Relaxed structures: Hg0.6875Mg0.3125Se0.6875Te0.3125/Hg0.3125Mg0.6875Te on MgTe(001)

Each layer is strained to the substrate's lattice, and an alloy is one quasirandom cell.

Bulk Hg0.6875Mg0.3125Se0.6875Te0.3125, strained in its (001) plane (11 Hg, 5 Mg, 11 Se and 5 Te atoms), relaxed in r2SCAN+rVV10:
32
Lattice="9.1245 0 0 0 9.1245 0 0 0 11.6971" pbc="T T T"
Hg 9.052 4.517 0.629
Mg 4.566 0.002 0.691
Hg 9.113 0.025 0.689
Hg 4.616 4.55 0.66
Se 2.336 0.08 2.082
Se 6.783 0.061 2.064
Se 6.84 4.525 2.146
Te 2.268 4.55 2.182
Hg 6.794 6.904 3.465
Hg 6.864 2.243 3.634
Hg 2.304 7.008 3.588
Hg 2.261 2.207 3.751
Se 4.599 2.254 5.131
Te 9.08 6.88 5.113
Se 9.089 2.235 5.167
Te 4.588 6.813 5.195
Mg 4.688 4.36 6.59
Hg 9.12 4.502 6.643
Hg 9.12 0.041 6.749
Hg 4.594 0.083 6.691
Te 2.376 4.506 8.145
Se 6.783 4.575 8.079
Se 6.83 0.001 8.166
Se 2.309 0.05 8.175
Mg 6.671 6.844 9.395
Mg 2.453 6.958 9.499
Hg 6.784 2.314 9.561
Mg 2.282 2.167 9.656
Te 9.095 6.858 10.79
Se 0.002 2.257 10.893
Se 4.598 6.93 10.946
Se 4.51 2.193 10.99

A superlattice of the two layers (27 Hg, 21 Mg, 16 Se and 32 Te atoms), relaxed in r2SCAN:
96
Lattice="9.1245 0 0 0 9.1245 0 0 0 37.0904" pbc="T T T"
Hg 0.043 0.03 0.598
Hg 4.639 4.522 0.563
Hg 9.015 4.542 0.652
Mg 4.56 0.029 0.843
Se 2.307 0.077 2.131
Se 6.842 0.063 2.061
Te 2.277 4.546 2.144
Se 6.817 4.539 2.16
Hg 6.785 6.915 3.491
Hg 6.884 2.256 3.645
Hg 2.292 6.962 3.596
Hg 2.212 2.252 3.766
Se 4.59 2.265 5.115
Te 9.077 6.877 5.13
Se 9.076 2.238 5.214
Te 4.578 6.813 5.205
Mg 4.7 4.357 6.588
Hg 4.589 0.1 6.68
Hg 0.01 4.517 6.675
Hg 9.112 0.025 6.779
Se 6.778 4.578 8.085
Se 2.313 0.051 8.18
Te 2.398 4.517 8.161
Se 6.813 9.112 8.174
Mg 6.657 6.83 9.404
Mg 2.468 6.971 9.511
Mg 2.294 2.165 9.647
Hg 6.785 2.311 9.556
Te 9.095 6.862 10.776
Se 0.011 2.258 10.877
Se 4.513 2.189 10.984
Se 4.602 6.943 10.952
Hg 9.06 4.519 12.311
Hg 4.598 4.55 12.344
Mg 4.61 0.013 12.386
Hg 9.086 0.029 12.375
Se 2.351 0.079 13.728
Se 6.787 0.058 13.798
Se 6.834 4.525 13.816
Te 2.267 4.561 13.876
Hg 6.815 6.871 15.183
Hg 6.837 2.28 15.337
Hg 2.326 7.038 15.262
Hg 2.304 2.188 15.398
Se 9.115 2.262 16.807
Te 9.113 6.88 16.802
Se 4.586 2.227 16.865
Te 4.588 6.81 16.892
Mg 4.553 4.36 18.274
Hg 0.016 4.491 18.338
Hg 9.091 0.087 18.385
Hg 4.595 0.035 18.464
Te 6.794 4.565 19.928
Te 2.262 0.033 20.044
Te 2.342 4.533 19.962
Te 6.866 0.032 20.091
Mg 2.271 2.313 21.61
Mg 2.286 6.819 21.552
Mg 6.848 6.804 21.576
Hg 6.84 2.367 21.696
Te 0.007 6.832 23.164
Te 4.565 6.841 23.168
Te 0.054 2.297 23.28
Te 4.496 2.294 23.279
Mg 4.573 4.598 24.816
Mg 9.114 4.598 24.822
Mg 4.574 9.1 24.802
Mg 9.117 9.094 24.796
Te 2.282 4.63 26.381
Te 6.842 4.568 26.42
Te 2.282 9.078 26.379
Te 6.847 9.111 26.408
Hg 2.283 2.294 27.994
Mg 6.837 2.272 27.995
Mg 6.834 6.845 28.023
Mg 2.291 6.853 28.037
Te 4.594 2.307 29.637
Te 9.096 2.292 29.627
Te 0.001 6.831 29.588
Te 4.561 6.786 29.61
Hg 4.532 9.105 31.242
Mg 4.54 4.558 31.264
Hg 9.103 4.575 31.305
Hg 0.029 9.113 31.251
Te 2.318 4.587 32.926
Te 6.777 4.602 32.916
Te 6.84 9.041 32.87
Te 2.281 9.111 32.951
Hg 6.781 2.226 34.457
Mg 2.29 2.301 34.487
Mg 2.317 6.836 34.564
Mg 6.806 6.843 34.569
Te 4.517 2.173 36.138
Te 9.118 2.298 36.051
Te 9.117 6.841 36.093
Te 4.568 6.945 36.194
